Relaxed surfaces of La3ThO6I (Cmcm)

Miller indices refer to the conventional cell with roughly a = 28.7 Å, b = 17.2 Å, c = 5.8 Å. A slab's termination, or an adsorbate's site, needn't be the most stable one. Unless it was free, the lattice is the bulk crystal's, which may come from another functional.

A (110) slab (6 I, 18 La, 36 O and 6 Th atoms), relaxed in r2SCAN:
66
Lattice="5.7558 0 0 0 16.4195 0 0 0 30.2947" pbc="T T F"
I 1.439 3.429 8.198
La 1.439 0.104 8.813
O 0.061 14.717 9.077
O 2.817 14.717 9.077
La 1.439 13.058 9.544
I 4.317 6.208 9.971
La 4.317 2.616 10.292
O 2.931 0.726 10.419
O 5.702 0.726 10.419
Th 4.317 15.201 10.925
I 1.439 9.29 11.209
O 2.884 13.147 11.347
O 5.75 13.147 11.347
La 1.439 4.961 11.761
O 2.903 3.2 11.983
O 5.731 3.2 11.983
La 4.317 11.494 12.028
La 1.439 1.173 12.502
O 0.006 15.533 12.815
O 2.872 15.533 12.815
La 4.317 7.352 13.262
Th 1.439 13.756 13.372
O 2.893 5.612 13.456
O 5.741 5.612 13.456
O 2.895 11.726 13.766
O 5.739 11.726 13.766
Th 4.317 3.597 14.026
O 0 1.735 14.425
O 2.877 1.735 14.425
La 1.439 9.965 14.703
La 4.317 16.16 14.79
O 2.945 8.123 14.963
O 5.688 8.123 14.963
O 0.068 14.132 15.332
O 2.81 14.132 15.332
La 1.439 6.095 15.504
La 4.317 12.29 15.592
O 0 4.101 15.87
O 2.878 4.101 15.87
Th 1.439 2.239 16.269
O 0.017 10.53 16.529
O 2.861 10.53 16.529
O 0.015 0.224 16.838
O 2.863 0.224 16.838
Th 4.317 8.499 16.923
La 1.439 14.904 17.033
O 2.884 6.722 17.48
O 5.75 6.722 17.48
La 4.317 4.663 17.793
O 0.025 2.636 18.312
O 2.853 2.636 18.312
La 1.439 10.762 18.267
La 4.317 0.875 18.534
O 0.006 9.108 18.947
O 2.872 9.108 18.947
I 4.317 12.966 19.086
Th 1.439 7.055 19.37
O 0.054 5.11 19.876
O 2.824 5.11 19.876
La 1.439 3.22 20.003
I 1.439 16.047 20.323
La 4.317 9.198 20.75
O 2.939 7.538 21.218
O 5.695 7.538 21.218
La 4.317 5.732 21.482
I 4.317 2.407 22.097

A (531) slab (24 I, 72 La, 144 O and 24 Th atoms), relaxed in r2SCAN with the first 130 atoms held:
264
Lattice="17.3991 0 0 -2.782 24.2076 0 0 0 27.5086" pbc="T T F"
O 1.85 20.741 11.14
O 4.099 0.618 11.237
O 7.389 2.954 11.205
O 2.21 16.636 11.171
O 5.035 23.16 11.153
O 13.079 11.839 11.28
O -1.081 14.287 11.279
O 12.655 15.877 11.281
O 8.832 17.431 11.328
O -1.567 18.295 11.298
O 12.18 19.91 11.318
O -2.002 22.31 11.28
O 6.492 7.037 11.392
O 9.817 9.452 11.421
O 6.053 11.013 11.425
O 9.237 13.432 11.438
I 15.36 8.766 11.509
I 1.806 10.947 11.453
O 5.622 14.99 11.452
La 12.029 9.932 11.906
La 15.243 12.343 11.912
La 1.043 14.774 11.899
La 4.454 17.128 11.866
Th 14.887 16.235 12.036
La 0.792 18.627 12.015
Th 4.022 21.01 12.048
Th 6.356 0.817 12.066
La 6.077 4.717 12.135
I 11.953 6.008 12.073
I 2.869 6.119 12.149
La 8.745 7.41 12.087
La 5.388 8.906 12.064
La 4.942 12.916 12.085
La 11.64 13.768 12.124
La 0.4 22.567 12.098
La 7.098 23.419 12.137
La 9.434 3.222 12.158
Th 8.466 11.31 12.156
Th 8.018 15.324 12.174
La 11.248 17.708 12.207
Th 14.552 20.099 12.186
La 2.793 2.196 12.316
La 10.997 21.56 12.323
La 14.196 23.992 12.31
La 7.586 19.207 12.356
I 16.861 3.361 12.713
O 8.769 1.114 12.797
I 13.016 1.18 12.769
O 5.005 2.675 12.801
O 8.33 5.091 12.829
O 6.418 21.345 12.769
O 2.803 22.903 12.784
O 1.743 0.289 12.942
O 14.042 14.025 12.942
O -0.14 16.425 12.904
O 13.607 18.04 12.924
O 3.208 18.903 12.894
O -0.615 20.458 12.941
O 13.121 22.048 12.943
O 7.433 9.174 13.017
O 10.723 11.509 12.985
O 7.005 13.175 13.069
O 10.189 15.594 13.081
O 6.585 17.178 13.115
O 9.83 19.699 13.051
O 6.537 0.858 14.427
O 9.721 3.276 14.44
O 7.359 23.482 14.394
O 6.004 4.942 14.524
O 9.293 7.278 14.492
O 4.114 20.961 14.457
O 16.866 0.027 14.605
O 2.684 2.426 14.567
O 14.984 16.163 14.567
O 0.823 18.611 14.566
O 14.559 20.202 14.567
O 10.736 21.756 14.615
O 0.337 22.62 14.585
O 8.396 11.361 14.679
O 11.721 13.777 14.708
I 3.71 15.272 14.739
O 7.957 15.337 14.712
O 11.141 17.756 14.725
O 7.526 19.315 14.739
I -0.135 13.091 14.796
La 13.933 14.256 15.193
La -0.252 16.667 15.198
La 2.947 19.099 15.185
La 6.358 21.452 15.153
Th 8.708 1.127 15.335
Th -0.608 20.56 15.323
La 2.696 22.951 15.302
La 5.086 2.683 15.385
La 11.784 3.536 15.424
Th 8.26 5.141 15.353
La 11.338 7.546 15.445
La 7.981 9.042 15.422
I 13.857 10.333 15.36
I 4.774 10.444 15.436
La 10.649 11.734 15.373
La 7.292 13.23 15.35
Th 10.37 15.635 15.443
La 6.846 17.241 15.371
La 13.544 18.093 15.41
Th 1.839 0.216 15.473
Th 9.922 19.649 15.461
La 13.152 22.032 15.494
La 15.683 1.677 15.61
La 1.483 4.109 15.597
La 4.697 6.52 15.602
La 9.49 23.532 15.642
I 1.366 7.685 15.999
O 11.104 1.461 16.056
O 7.489 3.02 16.071
O 10.673 5.439 16.083
I 14.92 5.504 16.056
O 6.909 7 16.088
O 10.234 9.415 16.116
O 4.071 0.574 16.228
O 0.408 2.165 16.229
O 3.647 4.613 16.229
O -1.453 18.35 16.229
O 1.764 20.749 16.191
O -1.888 22.364 16.211
O 5.112 23.228 16.18
O 9.337 13.498 16.303
O 12.627 15.834 16.271
O 11.734 24.023 16.338
O 8.909 17.5 16.355
O 12.094 19.918 16.368
O 11.039 7.763 7.779
O 14.259 10.163 7.789
I 0.322 7.404 7.856
O 3.978 10.724 7.902
O 0.294 12.218 7.901
O 3.412 14.874 7.895
O 7.851 5.249 8.022
O 4.429 6.772 7.962
O 2.994 18.866 8.004
O 2.655 22.841 8.005
O 4.717 2.857 8.063
I 13.236 4.891 8.066
O 13.832 13.98 8.081
O -0.019 16.369 8.075
O 13.493 17.872 8.114
O -0.502 20.442 8.069
O 7.31 9.085 8.243
O 10.765 11.595 8.174
O 6.917 12.965 8.153
O 10.362 15.558 8.157
La 10.059 5.853 8.291
La 13.218 8.246 8.346
La 3.293 8.756 8.424
La 2.521 12.871 8.419
La -0.967 10.557 8.5
La 3.656 4.685 8.579
La -1.115 14.349 8.805
Th 2.086 16.672 8.808
La 5.057 19.087 8.827
Th 1.636 20.648 8.85
La 4.681 23.129 8.85
La 4.19 0.393 8.887
La 6.883 3.14 8.853
La 9.728 9.574 8.903
Th 12.924 12.029 8.851
La 9.345 13.416 8.95
Th 12.642 15.812 8.946
La -1.475 18.2 8.864
I 10.047 1.68 8.986
Th 6.598 7.055 8.978
Th 6.14 11.07 8.962
La 5.606 14.799 8.993
La 9.126 17.147 9.03
La 12.396 19.579 9.006
La -1.818 22.035 8.993
I 1.237 2.087 9.117
I 8.268 20.779 9.13
I 12.2 23.15 9.281
O 6.4 0.847 9.531
O 4.575 16.987 9.458
O 4.093 21.029 9.533
O 15.321 12.117 9.635
O 0.852 18.566 9.621
O 0.322 22.628 9.551
O 5.561 4.887 9.737
O 8.894 7.152 9.706
O 12.138 9.656 9.667
O 11.677 13.717 9.748
O 1.299 14.456 9.656
O 7.889 15.356 9.731
O 14.914 16.089 9.715
O 11.194 17.739 9.682
O 14.491 20.151 9.666
O 5.058 8.857 9.812
O 4.608 12.832 9.823
O 8.316 11.263 9.862
O 5.423 19.163 11.115
O 8.521 21.496 16.393
O 8.41 5.189 17.647
O 12.118 3.619 17.685
O 11.668 7.595 17.696
O 1.812 0.363 17.793
O 8.837 1.096 17.777
O 5.049 2.735 17.76
O 4.588 6.796 17.841
O 7.832 9.3 17.803
O 11.165 11.565 17.771
O -0.547 20.508 17.843
O 2.75 22.92 17.827
O 15.427 1.996 17.853
O 1.405 4.335 17.873
O 13.092 22.093 17.888
O 10.326 15.605 17.978
O 13.622 18.031 17.957
O 9.851 19.631 17.975
O 9.369 23.672 18.05
I 1.744 17.509 18.228
I 15.489 14.365 18.392
I 5.676 19.881 18.378
La 11.12 1.653 18.516
Th 10.586 5.382 18.546
Th 10.128 9.397 18.531
I 6.679 14.772 18.523
La -1.637 18.624 18.516
La 1.548 21.08 18.502
La 4.818 23.512 18.478
Th 4.084 0.64 18.563
La 7.381 3.036 18.559
La 6.998 6.878 18.606
La 12.536 16.059 18.622
La -1.98 22.459 18.645
La 0.442 2.103 18.704
Th 3.802 4.423 18.657
La 9.843 13.312 18.655
La 9.263 17.53 18.659
Th 12.308 20.012 18.659
La 8.887 21.572 18.681
Th 11.858 23.987 18.7
La 13.07 11.766 18.93
La 0.294 5.894 19.009
La 14.205 3.58 19.09
La 13.433 7.696 19.085
La 3.508 8.206 19.162
La 6.667 10.599 19.218
O 5.961 4.857 19.334
O 9.417 7.366 19.265
O 16.745 0.083 19.434
O 6.364 0.894 19.352
O 2.894 2.472 19.428
O 9.809 3.487 19.355
I 3.49 11.561 19.443
O 12.009 13.595 19.445
O 14.446 20.217 19.44
O 0.451 22.787 19.395
O 12.297 9.68 19.546
O 8.875 11.203 19.487
O 11.289 17.819 19.504
O 10.95 21.793 19.505
O 13.314 1.577 19.613
O 16.432 4.234 19.608
O 12.748 5.728 19.606
O 2.467 6.289 19.719
O 5.687 8.688 19.73
I -0.995 9.048 19.652

A (531) slab (24 I, 72 La, 144 O and 24 Th atoms), relaxed in r2SCAN with the first 132 atoms held:
264
Lattice="17.3991 0 0 -2.782 24.2076 0 0 0 30.757" pbc="T T F"
O 15.238 1.859 12.731
O 11.633 3.443 12.765
O 14.818 5.862 12.777
O 14.39 9.863 12.829
O 9.211 23.546 12.795
O 8.216 0.997 12.922
O 4.563 2.612 12.942
O 7.781 5.012 12.904
O 11.1 7.528 12.861
O 2.681 18.748 12.904
O 5.92 21.197 12.903
O 2.256 22.787 12.905
O 1.215 0.134 12.952
O 13.493 13.946 13.017
O -0.582 16.362 13.045
O 13.054 17.923 13.05
I 4.962 15.676 13.133
I 8.807 17.857 13.077
O -1.161 20.342 13.062
O 12.623 21.9 13.077
La 1.63 16.841 13.53
La 4.845 19.252 13.536
La 8.044 21.684 13.523
La 11.455 24.037 13.49
La 10.575 1.329 13.639
Th 13.805 3.713 13.672
La 10.183 5.269 13.723
Th 13.356 7.727 13.69
I 1.554 12.918 13.697
La 15.746 14.32 13.711
La 12.389 15.815 13.688
La 11.943 19.826 13.709
La 1.241 20.678 13.748
Th 4.489 23.145 13.66
La 3.631 0.41 13.831
Th 6.936 2.802 13.81
La -0.519 6.121 13.761
La -0.964 10.131 13.782
La 13.078 11.627 13.759
I 9.87 13.029 13.773
Th -1.932 18.22 13.78
Th -2.38 22.234 13.798
La 3.381 4.263 13.947
La 6.579 6.694 13.934
La 9.794 9.105 13.94
La -0.031 1.909 13.98
I 6.462 10.271 14.337
O 16.201 4.047 14.394
O 12.585 5.605 14.408
O 15.77 8.024 14.421
I 2.618 8.09 14.394
O 12.006 9.585 14.425
O 5.99 0.742 14.548
O 12.991 1.606 14.518
O 15.331 12 14.454
O 6.861 23.334 14.528
O 9.168 3.16 14.566
O 5.504 4.75 14.567
O 8.743 7.198 14.566
O 14.434 16.083 14.641
O 0.324 18.419 14.609
O 3.644 20.935 14.566
O 2.214 2.401 14.675
O 14.006 20.085 14.693
O -0.209 22.504 14.706
O 13.586 24.088 14.739
O -0.257 6.184 16.018
O 13.897 3.663 16.082
O 13.537 7.767 16.051
O -0.677 10.186 16.064
O 13.004 11.852 16.148
O -1.105 14.188 16.116
O 10.606 1.313 16.19
O 6.942 2.904 16.191
O 3.12 4.458 16.239
O 10.12 5.322 16.209
O 6.467 6.937 16.229
O 9.685 9.336 16.191
O 4.585 23.073 16.191
O 3.525 0.458 16.349
O -2.002 18.271 16.303
O 1.322 20.686 16.332
O -2.441 22.247 16.336
O -0.09 2.017 16.363
I 6.866 20.001 16.42
I 10.711 22.181 16.363
La 12.73 1.801 16.81
La 16.141 4.154 16.777
La 3.534 21.166 16.817
La 6.749 23.577 16.823
Th 9.175 3.262 16.947
La 12.479 5.654 16.926
La 5.927 0.795 17.034
Th 15.709 8.037 16.959
La 12.087 9.593 17.009
La 1.385 10.445 17.048
Th 15.261 12.051 16.977
La 14.982 15.952 17.046
I 3.458 17.242 16.984
La 0.251 18.644 16.998
La 14.293 20.14 16.975
La 13.847 24.15 16.996
Th 2.306 2.351 17.085
La 5.536 4.735 17.118
Th 8.84 7.126 17.097
La 0.94 14.456 17.069
I 11.774 17.353 17.06
Th -0.028 22.545 17.067
La 5.285 8.587 17.234
La 8.484 11.019 17.221
La 11.698 13.43 17.227
La 1.874 6.234 17.267
I 8.366 14.595 17.624
O 0.706 8.371 17.68
O 14.489 9.93 17.695
O 0.275 12.348 17.707
I 4.522 12.414 17.68
O 13.91 13.909 17.712
O -0.164 16.325 17.74
O 11.547 3.451 17.815
O 7.894 5.066 17.835
O 14.895 5.93 17.805
O 8.33 1.052 17.853
O 11.072 7.484 17.852
O 7.409 9.075 17.854
O 10.647 11.523 17.853
O -1.061 20.408 17.928
O 2.228 22.744 17.896
O 1.293 0.202 17.98
O 4.477 2.621 17.992
O 0.873 4.204 18.026
O 4.118 6.725 17.962
I 16.671 0.11 8.124
O 0.577 14.68 9.371
O 3.887 17.064 9.384
O 10.94 17.565 9.543
O 7.313 19.046 9.511
O 10.4 21.783 9.523
O 12.75 1.555 9.645
O 12.447 5.544 9.628
O 11.778 9.752 9.643
I 2.957 11.929 9.558
O 14.818 12.209 9.594
O 11.306 13.708 9.634
O 5.89 0.577 9.741
O 9.286 3.139 9.695
O 3.431 20.884 9.708
O 6.969 23.273 9.705
O 0.365 18.489 9.787
O 13.922 19.865 9.768
O -0.01 22.437 9.818
La -0.373 12.739 9.898
La 2.733 15.191 9.895
O 14.292 15.984 9.885
La 9.535 19.81 10.05
La 10.706 11.531 10.194
La 10.257 15.696 10.199
La 6.003 17.498 10.173
La 14.856 1.736 10.416
La 5.879 21.303 10.423
Th 9.098 23.603 10.436
La 8.306 0.916 10.487
Th 11.432 3.339 10.475
La 14.483 5.782 10.476
La 11.217 7.283 10.504
I -0.224 9.047 10.533
La 13.927 10.028 10.481
La -0.697 16.491 10.526
Th 2.499 18.964 10.463
La 4.772 2.287 10.629
La 7.967 4.727 10.615
Th 13.593 13.963 10.591
Th 13.141 18.017 10.588
La -1.063 20.348 10.571
La 12.634 21.781 10.559
Th 2.231 22.749 10.571
La -1.298 24.04 10.626
I 8.285 9.127 10.718
I 4.677 5.918 10.895
O 13.87 3.736 11.15
I 0.72 3.894 11.097
O 13.437 7.762 11.139
O 11.498 23.879 11.117
O 10.108 5.347 11.169
O 3.601 0.452 11.291
O 10.626 1.268 11.252
O 6.877 2.853 11.292
O -1.526 14.035 11.329
O 1.724 16.561 11.291
O 4.929 19.023 11.252
O 8.285 21.338 11.283
O 4.519 22.997 11.342
O 12.584 11.788 11.351
O 12.031 15.77 11.446
O 11.618 19.736 11.426
O 1.279 20.607 11.38
O -2.494 22.227 11.382
O 15.305 18.17 11.486
O 1.71 10.536 19.331
O 15.423 12.102 19.271
O 1.298 14.501 19.311
O 8.809 7.275 19.415
O 15.823 8.044 19.375
O 12.049 9.664 19.377
O 14.855 16.236 19.428
O 0.745 18.484 19.406
O 9.233 3.21 19.465
O 5.485 4.796 19.505
O 12.51 5.611 19.466
O 5.044 8.934 19.474
O 8.399 11.248 19.505
O 11.604 13.71 19.466
O 6.003 0.717 19.588
O 2.24 2.328 19.607
O 1.83 6.392 19.64
O -0.108 22.51 19.618
I 15.39 2.169 19.66
I 11.433 0.146 19.862
I 5.044 21.144 20.039
La 8.143 1.336 20.142
La 11.339 3.777 20.128
La 14.626 6.231 20.131
Th 11.098 7.522 20.186
La 0.695 8.49 20.198
La 14.391 9.923 20.186
Th 0.187 12.254 20.169
La 14.025 13.781 20.231
Th -0.264 16.308 20.166
I 13.552 21.224 20.224
La 1.627 0.282 20.281
Th 4.678 2.725 20.282
La 1.255 4.327 20.341
La 7.805 5.148 20.27
Th 4.231 6.668 20.321
La 7.449 8.968 20.334
Th 10.83 11.307 20.294
La -0.599 20.243 20.276
La 2.112 22.988 20.253
La 7.326 12.773 20.584
La 3.071 14.575 20.558
La 2.623 18.741 20.563
La 3.794 10.461 20.707
O 13.338 7.834 20.939
O -0.964 14.288 20.872
La 10.596 15.081 20.862
La 13.701 17.532 20.859
O 10.221 5.486 21.016
O 9.898 9.387 21.049
O -0.594 10.406 20.989
O 12.963 11.782 20.97
O 3.663 0.52 21.129
O 6.824 2.924 21.062
O 3.36 4.508 21.112
O 6.359 6.999 21.052
O 2.023 16.563 21.123
O 1.55 20.519 21.114
O 2.929 8.488 21.234
O 6.016 11.225 21.246
O 2.389 12.706 21.214
O -1.49 18.062 21.163
I 10.371 18.343 21.199
O 9.442 13.207 21.373
O 12.752 15.591 21.386
I -0.56 5.954 22.633

A (010) slab (12 I, 36 La, 72 O and 12 Th atoms), relaxed in r2SCAN:
132
Lattice="5.7558 0 0 0 27.9789 0 0 0 37.3491" pbc="T T F"
I 1.439 3.228 8.186
I 1.439 24.751 8.186
I 4.317 0 8.279
La 1.439 0 10.396
La 4.317 2.78 10.387
La 1.439 5.7 10.442
La 1.439 22.279 10.442
La 4.317 25.199 10.387
O 2.902 1.41 11.535
O 5.732 1.41 11.535
O 2.931 4.342 11.497
O 5.703 4.342 11.497
O 2.931 23.637 11.497
O 5.703 23.637 11.497
O 2.902 26.569 11.535
O 5.732 26.569 11.535
O 0.06 7.113 11.614
O 2.818 7.113 11.614
O 0.06 20.866 11.614
O 2.818 20.866 11.614
Th 4.317 5.729 12.929
La 1.439 8.278 12.87
La 1.439 19.701 12.87
Th 4.317 22.25 12.929
Th 4.317 0 13.04
La 1.439 2.86 13.015
La 1.439 25.119 13.015
O 0.003 1.386 14.38
O 2.875 1.386 14.38
O 0.005 4.465 14.38
O 2.873 4.465 14.38
O 2.882 7.266 14.373
O 5.752 7.266 14.373
O 2.882 20.713 14.373
O 5.752 20.713 14.373
O 0.005 23.514 14.38
O 2.873 23.514 14.38
O 0.003 26.593 14.38
O 2.875 26.593 14.38
Th 1.439 0 15.667
La 4.317 2.901 15.717
La 4.317 25.078 15.717
Th 1.439 5.687 15.77
La 4.317 8.313 15.814
La 4.317 19.666 15.814
Th 1.439 22.292 15.77
I 1.439 10.655 16.305
I 1.439 17.324 16.305
I 4.317 13.989 16.82
O 0.016 1.417 17.229
O 2.862 1.417 17.229
O 2.895 7.215 17.181
O 5.739 7.215 17.181
O 2.895 20.763 17.181
O 5.739 20.763 17.181
O 0.016 26.562 17.229
O 2.862 26.562 17.229
O 0.069 4.341 17.257
O 2.809 4.341 17.257
O 0.069 23.638 17.257
O 2.809 23.638 17.257
La 4.317 0 18.31
La 1.439 2.81 18.301
La 1.439 25.169 18.301
La 4.317 5.778 18.441
La 4.317 22.201 18.441
La 1.439 8.211 18.908
La 1.439 19.768 18.908
La 4.317 11.18 19.049
La 1.439 13.989 19.039
La 4.317 16.799 19.049
O 2.947 9.649 20.092
O 5.687 9.649 20.092
O 2.894 12.572 20.12
O 5.739 12.572 20.12
O 2.894 15.407 20.12
O 5.739 15.407 20.12
O 2.947 18.33 20.092
O 5.687 18.33 20.092
O 0.017 6.774 20.168
O 2.861 6.774 20.168
O 0.017 21.205 20.168
O 2.861 21.205 20.168
I 1.439 0 20.529
I 4.317 3.334 21.044
I 4.317 24.645 21.044
La 1.439 5.676 21.535
La 1.439 22.303 21.535
Th 4.317 8.302 21.579
La 1.439 11.089 21.632
La 1.439 16.89 21.632
Th 4.317 19.677 21.579
Th 4.317 13.989 21.682
O 0.004 6.724 22.976
O 2.874 6.724 22.976
O 2.883 9.525 22.969
O 5.75 9.525 22.969
O 2.881 12.603 22.969
O 5.753 12.603 22.969
O 2.881 15.376 22.969
O 5.753 15.376 22.969
O 2.883 18.454 22.969
O 5.75 18.454 22.969
O 0.004 21.255 22.976
O 2.874 21.255 22.976
La 4.317 11.129 24.335
Th 1.439 13.989 24.309
La 4.317 16.85 24.335
Th 1.439 8.261 24.42
Th 1.439 19.718 24.42
La 4.317 5.712 24.479
La 4.317 22.267 24.479
O 2.937 6.877 25.735
O 5.696 6.877 25.735
O 2.937 21.102 25.735
O 5.696 21.102 25.735
O 0.024 12.58 25.815
O 2.854 12.58 25.815
O 0.024 15.399 25.815
O 2.854 15.399 25.815
O 0.053 9.648 25.853
O 2.825 9.648 25.853
O 0.053 18.331 25.853
O 2.825 18.331 25.853
La 4.317 8.29 26.907
La 4.317 19.689 26.907
La 1.439 11.209 26.962
La 4.317 13.989 26.953
La 1.439 16.77 26.962
I 1.439 13.989 29.071
I 4.317 10.762 29.163
I 4.317 17.217 29.163

A (021) slab (18 I, 54 La, 108 O and 18 Th atoms), relaxed in r2SCAN:
198
Lattice="17.3991 0 0 -5.0968 16.6359 0 0 0 29.9881" pbc="T T F"
O 10.934 4.131 7.876
O 0.821 11.475 7.87
La -1.301 11.315 8.047
La 11.241 2.053 8.07
I 1.598 2.222 8.079
O 6.92 7.452 8.071
O 9.493 0.838 8.52
La 7.145 5.184 8.512
La 2.501 8.385 8.498
O -2.018 9.349 8.547
O 7.206 2.735 8.778
O 5.01 4.42 8.823
O 0.381 7.717 8.761
O 2.601 6.169 8.87
La 13.406 8.028 8.943
La 3.721 15.192 8.918
La 5.034 2.223 9.141
La 0.548 5.433 9.194
La 8.545 11.589 9.162
O 6.522 11.057 9.305
O 13.386 5.873 9.406
O 3.909 12.886 9.401
O 1.661 14.495 9.378
O 11.195 7.552 9.484
O 8.842 9.591 9.464
Th 11.103 5.221 9.884
Th 6.474 8.53 9.857
Th 1.72 12.168 9.875
O 4.17 8.107 10.041
O 11.004 2.672 10.21
O 8.816 4.568 10.167
O 1.681 9.718 10.199
O -0.694 11.354 10.197
I 6.99 15.097 10.221
I 12.438 11.164 10.342
O 6.311 6.254 10.429
Th 8.498 2.123 10.525
I 15.251 2.465 10.555
Th -0.554 8.776 10.612
I -2.137 15.317 10.569
Th 4.042 5.494 10.669
O 6.304 1.297 10.912
O -0.641 6.44 10.938
O 3.488 16.174 10.947
O 3.944 3.031 11.004
O 1.664 4.654 11.021
O 14.433 8.105 10.991
La 5.275 12.025 11.043
La 10.051 8.602 11.164
La 14.555 5.722 11.517
La 1.181 15.622 11.492
La 1.797 2.429 11.593
O 3.142 11.645 11.747
O 12.393 4.533 11.79
O 10.23 6.428 11.815
O 7.866 8.167 11.76
O 5.524 9.869 11.79
O 0.703 13.185 11.785
La 12.086 2.294 12.194
La 7.765 5.596 12.24
La 3.107 9.069 12.187
La -1.356 12.26 12.202
I 8.673 11.839 12.401
O 3.152 6.637 12.536
O 9.995 1.412 12.582
O 7.82 3.14 12.559
O 0.688 8.4 12.582
O -1.578 9.994 12.577
O 5.34 4.899 12.668
La 5.386 2.489 13.034
La 0.792 5.901 13.037
La 13.781 9.057 13.023
La 4.595 15.831 12.974
I 12.013 16.257 12.956
O 3.002 1.694 13.436
O 13.565 6.845 13.41
O 2.55 14.975 13.38
O 0.75 3.365 13.458
O 15.81 5.087 13.472
O 0.212 16.575 13.476
La 6.71 9.069 13.609
La 11.418 5.641 13.693
La 2.053 12.571 13.674
La 16.021 2.837 13.984
La -1.997 16.144 14.005
O 11.422 3.286 14.135
O -0.196 11.897 14.146
O 6.824 6.841 14.177
O 4.544 8.504 14.171
O 2.17 10.241 14.238
O 9.165 5.05 14.282
Th 4.427 5.979 14.518
Th 9.018 2.664 14.575
Th -0.078 9.416 14.592
I 13.265 0.072 15.021
O 9.089 0.151 14.986
O 6.86 1.809 14.98
O 4.384 3.612 15.037
O 2.206 5.3 14.951
O -0.27 7.103 15.009
O -2.498 8.76 15.002
I 10.724 8.839 14.967
I -3.793 12.709 15.022
I 5.286 12.839 14.966
Th 14.971 6.248 15.413
Th 1.571 16.132 15.396
Th 2.163 2.932 15.47
O 14.824 3.861 15.706
O -0.677 15.307 15.75
O 2.046 0.408 15.817
O -0.234 2.071 15.811
O 1.689 13.65 15.842
O 12.567 5.625 15.853
La 7.968 6.074 16.004
La 3.49 9.404 15.984
La 12.571 3.27 16.295
La -0.56 12.976 16.314
La 12.183 16.478 16.379
O 8.18 3.825 16.516
O 5.84 5.546 16.53
O 1.281 8.973 16.512
O 10.425 2.067 16.578
O 3.588 7.218 16.552
O -1.056 10.573 16.608
La 5.798 3.011 16.951
La 1.204 6.423 16.954
I 6.88 9.29 17.032
La 14.298 9.716 17.014
La 5.111 16.49 16.965
O 1.25 4.012 17.32
O 5.903 0.511 17.406
O -1.229 5.772 17.429
O 13.994 7.499 17.406
O 3.071 15.553 17.412
O 3.439 2.275 17.452
I 10.219 13.708 17.587
La 16.224 3.315 17.748
La 11.903 6.618 17.794
La 2.85 13.288 17.786
La -1.613 16.478 17.801
O 16.124 0.744 18.229
O 13.76 2.484 18.174
O 11.596 4.379 18.198
O 0.791 12.362 18.203
O -1.649 13.903 18.241
O -4.03 15.679 18.198
La 4.793 6.482 18.395
La 9.435 3.19 18.471
La 0.313 9.926 18.497
La 13.938 0.31 18.824
La -3.782 13.523 18.945
O 9.556 0.807 18.997
O 7.232 2.472 19.05
O 4.926 4.257 18.967
O 2.646 5.881 18.984
O -1.995 9.373 19.041
O 0.286 7.615 19.076
Th 2.549 3.417 19.319
Th 7.144 0.135 19.377
I 8.738 6.447 19.433
I 3.63 10.231 19.419
Th -1.908 6.788 19.463
O 0.279 2.657 19.559
I 6.454 14.383 19.646
O 15.174 4.344 19.821
O 12.986 6.24 19.778
I 11.902 10.45 19.767
O 2.187 14.193 19.791
O -0.188 15.829 19.789
O 2.42 0.805 19.948
Th 0.116 0.382 20.131
Th 12.886 3.69 20.104
Th -0.226 13.379 20.113
O 12.794 1.36 20.504
O 10.051 15.956 20.524
O 10.603 3.038 20.582
O -0.168 11.052 20.61
O -2.416 12.661 20.587
O 12.371 14.49 20.683
La 6.043 3.478 20.794
La 1.556 6.688 20.847
La 10.348 13.959 20.826
La 10.583 0.884 21.045
O 3.989 2.743 21.118
La -2.228 10.355 21.07
O 6.21 1.195 21.227
O 1.58 4.492 21.166
O -0.616 6.176 21.21
O 3.511 16.199 21.441
La 4.089 0.527 21.49
La -0.554 3.727 21.476
O 14.497 8.074 21.469
O -0.33 1.46 21.917
I 4.992 6.689 21.909
La 12.748 6.859 21.918
La 2.794 14.233 21.941
O 13.055 4.78 22.112
O 0.673 14.073 22.118
